Relaxed structures from a DFT study of a vacancy of Se beside a vacancy of Se in the same plane in free-standing monolayer GaSe

They can include metastable forms and reference structures, such as a clean host or a free molecule. Learned potentials proposed many of the starting structures, and made any amorphous part.

A slab (Ga72Se70, net moment 2 μB), relaxed in HSE06:
142
Lattice="22.6561 0 0 -11.328 19.6207 0 0 0 21" pbc="T T F"
Se 0.055 2.082 7.928
Se -1.873 5.343 8.148
Se 9.389 18.441 8.118
Se -9.38 18.452 8.098
Se 18.931 2.131 8.194
Se 3.788 2.178 8.191
Se 1.865 5.451 8.211
Se -3.751 8.735 8.248
Se -0.017 8.758 8.225
Se -1.887 12.03 8.248
Se -7.534 15.225 8.237
Se 7.527 15.201 8.236
Se 11.332 15.198 8.211
Se -5.641 18.532 8.224
Se 5.66 18.506 8.248
Se 7.557 2.196 8.294
Se 11.355 2.195 8.323
Se 15.152 2.181 8.3
Se 9.447 5.443 8.333
Se 13.25 5.439 8.331
Se 17.024 5.424 8.281
Se 5.644 5.45 8.294
Se 3.761 8.703 8.277
Se 7.546 8.69 8.306
Se 11.338 8.684 8.313
Se 15.124 8.69 8.295
Se 9.436 11.939 8.273
Se 13.23 11.945 8.271
Se -5.65 11.979 8.268
Se 1.88 11.997 8.269
Se 5.647 11.954 8.276
Se -3.768 15.278 8.259
Se 0.006 15.287 8.274
Se 3.768 15.251 8.273
Se 1.899 18.547 8.285
Se -1.875 18.554 8.281
Ga 11.337 19.545 9.149
Ga -1.74 3.118 9.318
Ga 1.809 3.194 9.262
Ga -3.687 6.504 9.295
Ga -0.065 6.527 9.267
Ga 9.436 16.301 9.339
Ga 13.214 16.329 9.341
Ga -7.567 19.606 9.323
Ga 7.547 0.005 9.423
Ga 17.097 3.219 9.413
Ga 5.63 3.255 9.419
Ga 3.728 6.517 9.423
Ga -5.648 9.803 9.422
Ga 1.877 9.813 9.41
Ga 5.648 9.784 9.441
Ga 13.232 9.78 9.447
Ga -1.883 9.859 9.403
Ga 7.544 13.04 9.416
Ga 11.332 13.04 9.403
Ga -3.775 13.104 9.414
Ga 0 13.107 9.419
Ga 3.773 13.075 9.427
Ga 15.11 13.064 9.415
Ga 5.671 16.334 9.407
Ga -5.67 16.362 9.393
Ga -1.887 16.373 9.425
Ga 1.897 16.366 9.432
Ga 3.804 19.612 9.435
Ga 7.581 19.583 9.366
Ga 11.342 0.006 9.453
Ga 9.446 3.259 9.472
Ga 13.266 3.254 9.475
Ga 7.534 6.517 9.467
Ga 11.349 6.515 9.482
Ga 15.155 6.518 9.463
Ga 9.44 9.775 9.451
Ga 22.511 0.021 11.625
Ga -1.088 2.466 11.644
Ga 1.484 3.263 11.732
Ga -0.276 6.628 11.742
Ga 3.681 0.043 11.777
Ga -3.504 6.627 11.772
Ga 9.437 16.294 11.796
Ga -5.702 16.396 11.849
Ga 13.167 16.389 11.799
Ga 7.622 19.618 11.832
Ga 7.509 0.022 11.878
Ga 11.34 0.016 11.909
Ga 15.163 0.02 11.89
Ga 5.521 3.266 11.872
Ga 9.424 3.261 11.928
Ga 13.316 3.26 11.93
Ga 17.276 3.253 11.861
Ga 3.63 6.513 11.88
Ga 7.502 6.511 11.925
Ga 11.367 6.512 11.939
Ga 15.24 6.516 11.919
Ga -5.65 9.824 11.878
Ga 1.866 9.819 11.866
Ga 5.636 9.779 11.898
Ga 9.438 9.776 11.908
Ga 13.239 9.781 11.904
Ga -1.888 9.904 11.86
Ga 7.543 13.043 11.872
Ga 11.333 13.047 11.859
Ga -7.563 13.097 11.871
Ga -3.789 13.131 11.871
Ga -0.001 13.126 11.875
Ga 3.773 13.084 11.883
Ga -1.899 16.388 11.882
Ga 1.904 16.384 11.889
Ga 5.685 16.354 11.865
Se 3.497 2.226 12.894
Se 19.284 2.195 12.898
Se 1.588 5.441 12.901
Se 9.472 18.458 12.938
Se -9.579 18.624 12.872
Se 7.462 2.197 13.03
Se 15.29 2.209 13.019
Se 5.544 5.436 13.035
Se 17.279 5.463 12.96
Se -3.724 8.744 13.005
Se -0.054 8.736 12.996
Se 3.715 8.695 13.034
Se -5.662 12.014 13.024
Se 1.87 11.999 13.026
Se 5.648 11.967 13.037
Se 9.442 11.97 13.03
Se 13.226 11.977 13.03
Se -1.896 12.058 13.033
Se 7.562 15.23 13
Se 11.327 15.242 12.971
Se -7.598 15.306 12.984
Se -3.81 15.312 13.017
Se 0 15.301 13.032
Se 3.79 15.271 13.027
Se 5.726 18.541 13.012
Se -5.759 18.586 12.982
Se -1.913 18.565 13.038
Se 1.923 18.563 13.046
Se 11.365 2.194 13.06
Se 9.429 5.443 13.072
Se 13.314 5.444 13.071
Se 7.528 8.699 13.06
Se 11.345 8.704 13.067
Se 15.157 8.706 13.053

A slab (Ga72Se70, charge -1, net moment 1 μB), relaxed in r2SCAN+rVV10:
142
Lattice="22.5035 0 0 -11.2517 19.4886 0 0 0 21" pbc="T T F"
Se 0.051 2.083 7.932
Se -9.32 18.337 8.102
Se 9.326 18.327 8.128
Se 18.8 2.129 8.198
Se 3.754 2.177 8.201
Se -1.867 5.343 8.153
Se 1.815 5.435 8.219
Se -3.721 8.664 8.238
Se -0.028 8.682 8.225
Se -1.876 11.956 8.245
Se -7.486 15.129 8.242
Se 7.473 15.101 8.246
Se 11.253 15.099 8.217
Se -5.605 18.418 8.224
Se 7.503 2.192 8.302
Se 11.277 2.191 8.331
Se 15.051 2.177 8.309
Se 5.59 5.424 8.316
Se 9.379 5.415 8.35
Se 13.167 5.412 8.348
Se 16.934 5.409 8.277
Se 3.722 8.64 8.29
Se 7.488 8.634 8.322
Se 11.262 8.628 8.328
Se 15.028 8.631 8.301
Se -5.612 11.903 8.269
Se 1.862 11.919 8.272
Se 5.603 11.872 8.288
Se 9.369 11.86 8.287
Se 13.141 11.865 8.28
Se -3.746 15.186 8.261
Se 0.004 15.195 8.276
Se 3.74 15.154 8.28
Se -1.864 18.441 8.288
Se 1.885 18.432 8.29
Se 5.62 18.389 8.252
Ga 11.261 19.44 9.169
Ga 3.732 -0.001 9.331
Ga -1.733 3.165 9.303
Ga 1.783 3.208 9.274
Ga 7.491 0.015 9.433
Ga 15.032 0.005 9.444
Ga 5.583 3.241 9.434
Ga 16.988 3.236 9.42
Ga -3.659 6.477 9.444
Ga -0.085 6.494 9.424
Ga 3.655 6.464 9.445
Ga -5.579 9.725 9.422
Ga 1.829 9.735 9.415
Ga -1.875 9.78 9.405
Ga -7.489 12.977 9.424
Ga -3.746 13.017 9.418
Ga -0.008 13.02 9.423
Ga 3.735 12.985 9.438
Ga 7.486 12.952 9.431
Ga 11.257 12.955 9.416
Ga 5.628 16.233 9.419
Ga 9.371 16.202 9.351
Ga 13.124 16.23 9.35
Ga -5.634 16.262 9.399
Ga -1.877 16.269 9.433
Ga 1.881 16.264 9.441
Ga 7.528 19.473 9.373
Ga 11.266 0.016 9.464
Ga 9.38 3.244 9.489
Ga 13.181 3.241 9.489
Ga 7.47 6.474 9.489
Ga 11.279 6.471 9.502
Ga 15.09 6.467 9.477
Ga 5.589 9.71 9.459
Ga 9.373 9.707 9.471
Ga 13.158 9.709 9.462
Ga 22.351 0.085 11.617
Ga -1.098 2.496 11.604
Ga 1.438 3.26 11.719
Ga 18.818 0.013 11.814
Ga 3.653 0.056 11.76
Ga 17.174 3.264 11.845
Ga -0.56 6.471 11.848
Ga 1.805 9.726 11.844
Ga -1.877 9.829 11.843
Ga -3.761 13.043 11.849
Ga 11.26 12.959 11.847
Ga 9.375 16.196 11.782
Ga -5.666 16.296 11.831
Ga 13.074 16.293 11.783
Ga 7.452 0.032 11.864
Ga 11.264 0.028 11.895
Ga 15.062 0.032 11.875
Ga 9.357 3.246 11.92
Ga 13.236 3.249 11.919
Ga 5.468 3.253 11.862
Ga 3.515 6.45 11.88
Ga -3.197 6.475 11.866
Ga 7.431 6.467 11.921
Ga 11.306 6.467 11.934
Ga 15.218 6.461 11.91
Ga -5.566 9.731 11.852
Ga 5.571 9.7 11.89
Ga 9.372 9.705 11.902
Ga 13.172 9.705 11.893
Ga -7.503 13.008 11.854
Ga -0.008 13.039 11.855
Ga 3.732 12.991 11.868
Ga 7.484 12.954 11.862
Ga -1.889 16.285 11.865
Ga 1.887 16.281 11.873
Ga 5.643 16.252 11.851
Se 3.46 2.219 12.881
Se 19.162 2.193 12.885
Se 1.5 5.391 12.923
Se 9.409 18.349 12.921
Se -9.523 18.516 12.855
Se 7.405 2.19 13.024
Se 15.196 2.203 13.007
Se 5.474 5.406 13.024
Se 17.23 5.426 12.972
Se 3.663 8.632 13.025
Se 15.077 8.646 13.04
Se -3.687 8.673 12.988
Se -0.069 8.667 12.983
Se -5.619 11.929 13.001
Se 1.846 11.914 13.007
Se 5.599 11.885 13.028
Se 9.377 11.892 13.023
Se 13.142 11.896 13.019
Se -1.887 11.988 13.018
Se 7.509 15.133 12.989
Se 11.251 15.145 12.961
Se -7.549 15.211 12.969
Se -3.789 15.218 13.002
Se -0.002 15.207 13.02
Se 3.76 15.172 13.016
Se 1.91 18.447 13.037
Se 5.686 18.424 13.004
Se -5.724 18.47 12.974
Se -1.903 18.45 13.026
Se 11.29 2.189 13.054
Se 9.363 5.413 13.068
Se 13.254 5.417 13.058
Se 7.467 8.644 13.058
Se 11.274 8.648 13.063

A slab (Ga72Se70, charge -1, net moment 1 μB), relaxed in r2SCAN+rVV10:
142
Lattice="22.5035 0 0 -11.2517 19.4886 0 0 0 21" pbc="T T F"
Se -1.912 5.494 7.934
Se 16.792 5.404 8.129
Se -3.774 8.739 8.102
Se 3.762 2.127 8.218
Se -0.05 2.206 8.154
Se 14.992 2.164 8.249
Se 18.753 2.22 8.199
Se 1.871 5.349 8.214
Se 13.072 5.414 8.242
Se 0.02 8.654 8.201
Se 14.96 8.687 8.216
Se -5.635 11.931 8.238
Se -1.846 11.915 8.226
Se -9.353 18.427 8.231
Se -5.578 18.377 8.238
Se 7.511 2.145 8.266
Se 11.251 2.154 8.275
Se 5.601 5.397 8.286
Se 9.34 5.409 8.284
Se 3.749 8.622 8.316
Se 7.478 8.661 8.319
Se 11.212 8.676 8.283
Se 1.907 11.893 8.302
Se 5.635 11.907 8.348
Se 9.36 11.93 8.324
Se 13.103 11.939 8.275
Se -3.715 15.142 8.255
Se 0.044 15.144 8.284
Se -7.492 15.167 8.263
Se 3.792 15.162 8.329
Se 7.527 15.189 8.347
Se 11.244 15.191 8.297
Se -1.833 18.385 8.271
Se 1.911 18.395 8.287
Se 5.669 18.438 8.307
Se 9.407 18.453 8.271
Ga 18.724 6.523 9.167
Ga -1.869 3.409 9.305
Ga -0.072 6.432 9.277
Ga 14.973 6.506 9.349
Ga -1.878 9.721 9.332
Ga 16.875 9.742 9.348
Ga 15.029 0.018 9.442
Ga 0.035 0.083 9.439
Ga 18.807 0.097 9.418
Ga 1.842 3.175 9.419
Ga 5.602 3.208 9.409
Ga 9.37 3.234 9.432
Ga 13.129 3.25 9.415
Ga 16.884 3.273 9.372
Ga 3.682 6.426 9.443
Ga 11.217 6.498 9.427
Ga 1.855 9.706 9.435
Ga 13.104 9.764 9.413
Ga -7.5 13.006 9.418
Ga -3.729 12.97 9.397
Ga 0.016 12.972 9.432
Ga -5.594 16.226 9.41
Ga -1.843 16.219 9.428
Ga -9.362 16.287 9.415
Ga -7.462 19.467 9.397
Ga -3.723 19.463 9.416
Ga 0.031 19.477 9.436
Ga 7.461 6.478 9.455
Ga 5.599 9.725 9.488
Ga 9.351 9.756 9.467
Ga 3.756 12.993 9.488
Ga 7.501 13.023 9.5
Ga 11.244 13.032 9.457
Ga 1.903 16.239 9.462
Ga 5.654 16.287 9.487
Ga 9.403 16.329 9.474
Ga -2.133 4.292 11.606
Ga 18.755 6.32 11.615
Ga -0.202 6.105 11.722
Ga 18.923 0.243 11.843
Ga 1.586 2.772 11.842
Ga 5.582 3.191 11.839
Ga 13.151 3.253 11.847
Ga 16.925 3.291 11.812
Ga 14.969 6.512 11.78
Ga -1.868 9.625 11.761
Ga 16.904 9.669 11.781
Ga 13.109 9.765 11.844
Ga -3.716 12.926 11.828
Ga -7.481 12.979 11.849
Ga -5.579 16.2 11.842
Ga -9.35 16.294 11.845
Ga -7.42 19.439 11.836
Ga -3.707 19.454 11.848
Ga 15.067 0.03 11.872
Ga 0.269 0.486 11.859
Ga 9.374 3.228 11.863
Ga 3.6 6.31 11.877
Ga 7.443 6.467 11.886
Ga 11.217 6.496 11.858
Ga 1.808 9.601 11.862
Ga 5.573 9.694 11.92
Ga 9.348 9.755 11.899
Ga 0.012 12.93 11.864
Ga 3.747 12.973 11.919
Ga 7.511 13.048 11.932
Ga 11.247 13.046 11.889
Ga -1.836 16.202 11.861
Ga 1.912 16.231 11.893
Ga 5.688 16.33 11.917
Ga 9.462 16.444 11.907
Ga 0.049 19.474 11.868
Se 18.985 2.5 12.885
Se 1.677 5.094 12.922
Se 16.851 5.464 12.918
Se -0.091 8.379 12.884
Se -3.722 8.475 12.856
Se 3.73 2.096 12.978
Se 7.498 2.133 13
Se 11.275 2.162 13.011
Se 15.052 2.203 13.002
Se 5.564 5.347 13.02
Se 9.349 5.397 13.023
Se 13.116 5.428 12.987
Se 3.677 8.529 13.022
Se 11.244 8.666 13.02
Se 14.997 8.663 12.958
Se -5.597 11.838 12.966
Se -1.862 11.788 12.97
Se 1.857 11.811 13.024
Se 13.13 11.926 13.015
Se -3.71 15.091 12.998
Se 0.031 15.108 13.025
Se -7.473 15.15 12.994
Se 11.284 15.226 13.033
Se -9.326 18.45 12.981
Se -5.556 18.352 13.01
Se -1.827 18.375 13.014
Se 1.934 18.411 13.033
Se 5.762 18.55 13.005
Se 9.573 18.702 12.971
Se 7.477 8.636 13.055
Se 5.627 11.895 13.066
Se 9.385 11.931 13.06
Se 3.797 15.175 13.053
Se 7.576 15.262 13.053

A slab (Ga72Se70, charge -1, net moment 1 μB), relaxed in HSE06:
142
Lattice="22.6561 0 0 -11.328 19.6207 0 0 0 21" pbc="T T F"
Se 0.055 2.091 7.924
Se -1.877 5.372 8.147
Se 9.39 18.444 8.117
Se -9.382 18.458 8.096
Se 18.929 2.136 8.193
Se 3.78 2.188 8.199
Se 1.83 5.469 8.208
Se -3.744 8.723 8.227
Se -0.026 8.741 8.214
Se -1.887 12.036 8.239
Se -7.535 15.23 8.237
Se 7.526 15.199 8.239
Se 11.332 15.196 8.212
Se -5.643 18.541 8.226
Se 5.66 18.509 8.247
Se 7.554 2.204 8.301
Se 11.355 2.203 8.329
Se 15.157 2.189 8.307
Se 9.445 5.447 8.347
Se 13.261 5.445 8.348
Se 17.054 5.44 8.272
Se 5.629 5.456 8.315
Se 3.749 8.695 8.286
Se 7.541 8.688 8.318
Se 11.341 8.682 8.324
Se 15.134 8.684 8.299
Se 5.643 11.948 8.282
Se 9.435 11.935 8.281
Se 13.233 11.941 8.275
Se -5.649 11.983 8.263
Se 1.877 11.998 8.266
Se -3.769 15.288 8.255
Se 0.005 15.296 8.27
Se 3.767 15.253 8.272
Se -1.876 18.564 8.284
Se 1.899 18.555 8.287
Ga 11.336 19.566 9.152
Ga -1.742 3.178 9.287
Ga 1.795 3.229 9.26
Ga 9.437 16.307 9.337
Ga 13.214 16.337 9.338
Ga -7.573 19.617 9.323
Ga 7.544 0.013 9.425
Ga 15.137 0.002 9.434
Ga 5.621 3.259 9.427
Ga 17.108 3.254 9.411
Ga -3.68 6.521 9.427
Ga -0.081 6.536 9.406
Ga 3.681 6.504 9.434
Ga -5.613 9.789 9.409
Ga -1.885 9.843 9.391
Ga 1.842 9.799 9.402
Ga 5.629 9.773 9.447
Ga 7.539 13.036 9.418
Ga 11.336 13.036 9.404
Ga -7.538 13.063 9.411
Ga -3.77 13.104 9.404
Ga -0.006 13.106 9.41
Ga 3.762 13.071 9.424
Ga 5.669 16.338 9.405
Ga -5.67 16.368 9.389
Ga -1.888 16.378 9.421
Ga 1.896 16.371 9.429
Ga 7.584 19.598 9.361
Ga 11.343 0.014 9.454
Ga 9.445 3.262 9.48
Ga 13.273 3.259 9.481
Ga 7.523 6.514 9.48
Ga 11.358 6.511 9.493
Ga 15.199 6.506 9.468
Ga 9.44 9.768 9.459
Ga 13.25 9.77 9.451
Ga 22.506 0.06 11.626
Ga -1.113 2.495 11.612
Ga 1.458 3.287 11.731
Ga 18.952 0.002 11.826
Ga 3.674 0.053 11.776
Ga 9.439 16.299 11.793
Ga -5.702 16.402 11.845
Ga 13.166 16.398 11.796
Ga 7.505 0.03 11.881
Ga 11.342 0.025 11.91
Ga 15.168 0.029 11.889
Ga 5.508 3.271 11.879
Ga 9.423 3.264 11.937
Ga 13.328 3.267 11.936
Ga 17.294 3.282 11.862
Ga -3.216 6.534 11.873
Ga -0.555 6.528 11.854
Ga 3.541 6.493 11.893
Ga 7.484 6.507 11.936
Ga 11.384 6.508 11.95
Ga 15.328 6.5 11.926
Ga -5.6 9.797 11.864
Ga 1.818 9.793 11.856
Ga 5.611 9.763 11.902
Ga 9.438 9.767 11.915
Ga 13.264 9.767 11.907
Ga -1.888 9.895 11.855
Ga 7.537 13.037 11.873
Ga 11.339 13.041 11.859
Ga -7.551 13.093 11.866
Ga -3.785 13.13 11.861
Ga -0.005 13.125 11.866
Ga 3.76 13.077 11.879
Ga -1.9 16.393 11.878
Ga 1.903 16.388 11.885
Ga 5.683 16.355 11.862
Se 3.486 2.23 12.892
Se 19.288 2.19 12.893
Se 1.512 5.431 12.929
Se 9.474 18.461 12.93
Se -9.585 18.632 12.867
Se 7.459 2.202 13.034
Se 15.3 2.213 13.016
Se 5.513 5.441 13.031
Se 17.355 5.46 12.978
Se -3.709 8.738 12.998
Se -0.068 8.732 12.992
Se 3.689 8.69 13.029
Se 15.184 8.702 13.045
Se -5.654 12.009 13.006
Se 1.861 11.995 13.011
Se 5.639 11.963 13.032
Se 9.442 11.968 13.029
Se 13.234 11.973 13.025
Se -1.897 12.068 13.022
Se 7.561 15.229 12.994
Se 11.329 15.241 12.966
Se -7.598 15.309 12.975
Se -3.811 15.318 13.009
Se 0 15.307 13.024
Se 3.788 15.271 13.02
Se 5.728 18.541 13.008
Se -5.762 18.591 12.979
Se -1.913 18.571 13.034
Se 1.926 18.567 13.042
Se 11.369 2.199 13.063
Se 9.429 5.446 13.076
Se 13.347 5.45 13.064
Se 7.52 8.699 13.064
Se 11.354 8.704 13.07

A slab (Ga72Se70, charge -2), relaxed in r2SCAN+rVV10:
142
Lattice="22.5035 0 0 -11.2517 19.4886 0 0 0 21" pbc="T T F"
Se 0.087 2.041 7.969
Se -9.276 18.308 7.977
Se 9.305 18.308 8.03
Se 18.825 2.126 8.19
Se 3.75 2.19 8.173
Se -1.84 5.292 8.177
Se 1.826 5.429 8.186
Se -3.702 8.641 8.22
Se 3.73 8.64 8.248
Se -0.022 8.669 8.21
Se -5.597 11.887 8.235
Se 1.864 11.916 8.234
Se 5.605 11.867 8.233
Se 9.379 11.851 8.233
Se 13.156 11.854 8.233
Se -1.87 11.951 8.212
Se -7.472 15.112 8.197
Se 7.467 15.086 8.186
Se 11.261 15.095 8.164
Se -3.739 15.185 8.22
Se 0.006 15.195 8.24
Se 3.739 15.153 8.236
Se -5.602 18.425 8.195
Se 5.628 18.39 8.229
Se 7.508 2.196 8.273
Se 11.289 2.19 8.305
Se 15.072 2.177 8.296
Se 5.596 5.42 8.286
Se 9.392 5.41 8.317
Se 13.188 5.404 8.328
Se 16.962 5.393 8.272
Se 7.499 8.628 8.278
Se 11.278 8.619 8.289
Se 15.048 8.616 8.277
Se -1.86 18.444 8.254
Se 1.89 18.434 8.259
Ga 11.291 19.331 9.145
Ga 3.703 0.004 9.28
Ga 9.366 16.213 9.279
Ga -9.367 16.252 9.284
Ga 7.565 19.466 9.345
Ga 7.49 0.018 9.4
Ga 11.269 0.013 9.433
Ga 15.043 0 9.42
Ga -1.684 3.088 9.378
Ga 1.794 3.215 9.352
Ga 5.571 3.232 9.41
Ga 17.025 3.217 9.42
Ga -3.618 6.447 9.439
Ga -0.06 6.464 9.411
Ga 3.652 6.459 9.411
Ga -5.556 9.711 9.394
Ga 1.838 9.729 9.38
Ga 5.596 9.709 9.409
Ga 9.385 9.703 9.422
Ga 13.174 9.703 9.423
Ga -1.864 9.773 9.379
Ga 7.49 12.946 9.373
Ga -7.476 12.97 9.381
Ga -3.74 13.018 9.38
Ga -0.003 13.019 9.385
Ga 3.742 12.983 9.39
Ga 11.268 12.955 9.359
Ga 5.637 16.228 9.373
Ga -5.633 16.264 9.355
Ga -1.876 16.271 9.395
Ga 1.886 16.264 9.403
Ga 9.384 3.238 9.458
Ga 13.197 3.232 9.467
Ga 7.474 6.467 9.451
Ga 11.292 6.464 9.469
Ga 15.117 6.453 9.458
Ga 22.264 0.088 11.554
Ga 3.595 0.082 11.717
Ga -1.026 2.443 11.678
Ga 9.36 16.19 11.711
Ga 13.066 16.341 11.72
Ga 7.439 0.04 11.83
Ga 15.066 0.026 11.849
Ga 18.84 0.013 11.793
Ga 5.431 3.247 11.838
Ga 17.208 3.247 11.85
Ga 1.3 3.36 11.788
Ga -0.512 6.482 11.845
Ga 3.533 6.483 11.847
Ga -5.55 9.73 11.824
Ga 1.821 9.739 11.811
Ga 5.586 9.713 11.839
Ga -1.87 9.841 11.816
Ga 7.487 12.946 11.803
Ga -7.498 13.015 11.81
Ga -0.005 13.046 11.817
Ga 3.741 12.995 11.822
Ga 11.27 12.961 11.788
Ga -3.761 13.055 11.812
Ga 5.649 16.244 11.805
Ga -5.676 16.308 11.785
Ga -1.894 16.291 11.828
Ga 1.89 16.283 11.835
Ga 11.26 0.025 11.865
Ga 9.352 3.241 11.89
Ga 13.246 3.24 11.897
Ga -3.15 6.472 11.862
Ga 7.436 6.463 11.882
Ga 11.318 6.462 11.901
Ga 15.245 6.45 11.891
Ga 9.384 9.704 11.853
Ga 13.185 9.704 11.854
Se -9.555 18.524 12.818
Se 3.438 2.234 12.856
Se 19.157 2.168 12.909
Se 7.507 15.106 12.933
Se 11.252 15.144 12.882
Se -7.56 15.217 12.909
Se 9.38 18.282 12.896
Se -5.748 18.482 12.914
Se 7.401 2.195 12.99
Se 11.29 2.186 13.024
Se 15.196 2.193 12.988
Se 5.487 5.417 12.987
Se 9.373 5.414 13.031
Se 13.264 5.414 13.028
Se 17.248 5.425 12.962
Se 1.567 5.502 12.954
Se 7.48 8.649 13.009
Se 11.285 8.648 13.02
Se 15.088 8.646 13.007
Se -3.673 8.683 12.969
Se -0.055 8.706 12.959
Se 3.694 8.668 12.987
Se -5.615 11.934 12.962
Se 1.855 11.93 12.966
Se 5.609 11.89 12.98
Se 9.386 11.891 12.966
Se 13.147 11.896 12.972
Se -1.885 12.005 12.983
Se -3.796 15.229 12.961
Se -0.004 15.214 12.979
Se 3.762 15.17 12.971
Se 1.905 18.442 13.004
Se 5.683 18.407 12.963
Se -1.91 18.452 12.991

A slab (Ga72Se70, charge -2), relaxed in r2SCAN+rVV10:
142
Lattice="22.5035 0 0 -11.2517 19.4886 0 0 0 21" pbc="T T F"
Se -0.025 2.134 7.946
Se -1.915 5.41 7.943
Se 18.697 2.133 8.015
Se 14.989 2.175 8.225
Se 1.825 5.383 8.244
Se 16.869 5.429 8.173
Se -3.74 8.714 8.153
Se 14.996 8.67 8.238
Se -5.617 11.926 8.244
Se -1.855 11.936 8.234
Se 11.256 15.148 8.239
Se -7.482 15.157 8.244
Se -9.327 18.389 8.155
Se -5.593 18.41 8.234
Se 5.627 18.39 8.226
Se 9.386 18.39 8.174
Se 3.714 2.167 8.259
Se 7.483 2.176 8.29
Se 11.242 2.179 8.287
Se 5.575 5.41 8.321
Se 9.349 5.417 8.319
Se 13.115 5.424 8.275
Se -0.017 8.629 8.261
Se 3.723 8.618 8.321
Se 7.474 8.645 8.326
Se 11.234 8.657 8.301
Se 1.876 11.888 8.291
Se 5.615 11.883 8.32
Se 9.364 11.896 8.301
Se 13.125 11.908 8.27
Se 3.758 15.142 8.287
Se 7.505 15.142 8.275
Se -3.727 15.171 8.257
Se 0.022 15.169 8.275
Se -1.854 18.419 8.275
Se 1.887 18.412 8.263
Ga 20.609 3.24 9.211
Ga 0.034 0.068 9.286
Ga 18.781 0.059 9.3
Ga 16.943 3.242 9.3
Ga -3.674 6.494 9.286
Ga 7.505 0.003 9.427
Ga 11.272 0.008 9.434
Ga 15.031 0.017 9.394
Ga 1.707 3.18 9.375
Ga 5.565 3.228 9.449
Ga 13.144 3.251 9.421
Ga -0.142 6.383 9.373
Ga 15.043 6.49 9.387
Ga -5.593 9.734 9.369
Ga -1.879 9.747 9.384
Ga 1.828 9.701 9.45
Ga 13.137 9.739 9.425
Ga -7.487 13 9.41
Ga -3.729 12.996 9.402
Ga 0.005 12.993 9.428
Ga 11.253 13.003 9.425
Ga -9.368 16.274 9.369
Ga -5.612 16.257 9.402
Ga -1.857 16.251 9.425
Ga 1.894 16.254 9.434
Ga 5.637 16.253 9.421
Ga 9.392 16.278 9.388
Ga -7.5 19.484 9.384
Ga 9.356 3.241 9.457
Ga 3.641 6.432 9.484
Ga 7.448 6.472 9.48
Ga 11.247 6.486 9.456
Ga 5.578 9.71 9.48
Ga 9.355 9.732 9.466
Ga 3.735 12.978 9.458
Ga 7.491 12.993 9.456
Ga 18.891 0.155 11.732
Ga 0.189 0.428 11.731
Ga 17.079 3.29 11.732
Ga -1.432 3.507 11.677
Ga -3.285 6.443 11.73
Ga 3.753 0.025 11.819
Ga 15.087 0.049 11.824
Ga 1.237 2.932 11.797
Ga -0.589 6.101 11.797
Ga 15.147 6.489 11.817
Ga -5.568 9.71 11.799
Ga -1.853 9.733 11.819
Ga -7.481 13.003 11.839
Ga -3.725 12.991 11.835
Ga -9.376 16.306 11.8
Ga -5.614 16.262 11.835
Ga 9.444 16.37 11.818
Ga 7.507 0.009 11.86
Ga 11.296 0.018 11.865
Ga 5.49 3.217 11.877
Ga 9.36 3.239 11.889
Ga 13.204 3.26 11.851
Ga 3.504 6.353 11.919
Ga 7.424 6.461 11.912
Ga 11.279 6.482 11.888
Ga 1.782 9.64 11.877
Ga 5.557 9.694 11.912
Ga 9.356 9.732 11.897
Ga 13.151 9.735 11.856
Ga 0.011 12.992 11.861
Ga 3.735 12.982 11.89
Ga 7.503 13.023 11.888
Ga 11.256 13.018 11.857
Ga -1.851 16.254 11.857
Ga 1.914 16.27 11.865
Ga 5.675 16.301 11.851
Se 19.058 2.343 12.827
Se 17.132 5.451 12.848
Se 9.536 18.608 12.849
Se 3.552 2.17 12.918
Se 15.151 2.227 12.941
Se 1.541 5.218 12.911
Se -0.096 8.486 12.917
Se -3.709 8.615 12.928
Se -9.394 18.463 12.928
Se 5.754 18.504 12.94
Se 7.454 2.167 13.019
Se 11.297 2.187 13.014
Se 5.515 5.379 13.038
Se 9.369 5.41 13.039
Se 13.221 5.428 12.995
Se 3.666 8.581 13.039
Se 11.265 8.662 13.029
Se 15.051 8.656 12.981
Se -5.604 11.893 12.971
Se -1.863 11.909 13
Se 1.854 11.866 13.019
Se 5.62 11.904 13.039
Se 9.384 11.921 13.029
Se 13.14 11.917 12.999
Se -7.503 15.184 12.971
Se -3.738 15.164 12.992
Se 0.032 15.175 13.012
Se 3.792 15.186 13.015
Se 7.561 15.231 12.995
Se 11.271 15.202 12.981
Se -5.62 18.416 13
Se -1.844 18.424 13.012
Se 1.949 18.448 13.004
Se 7.472 8.644 13.057
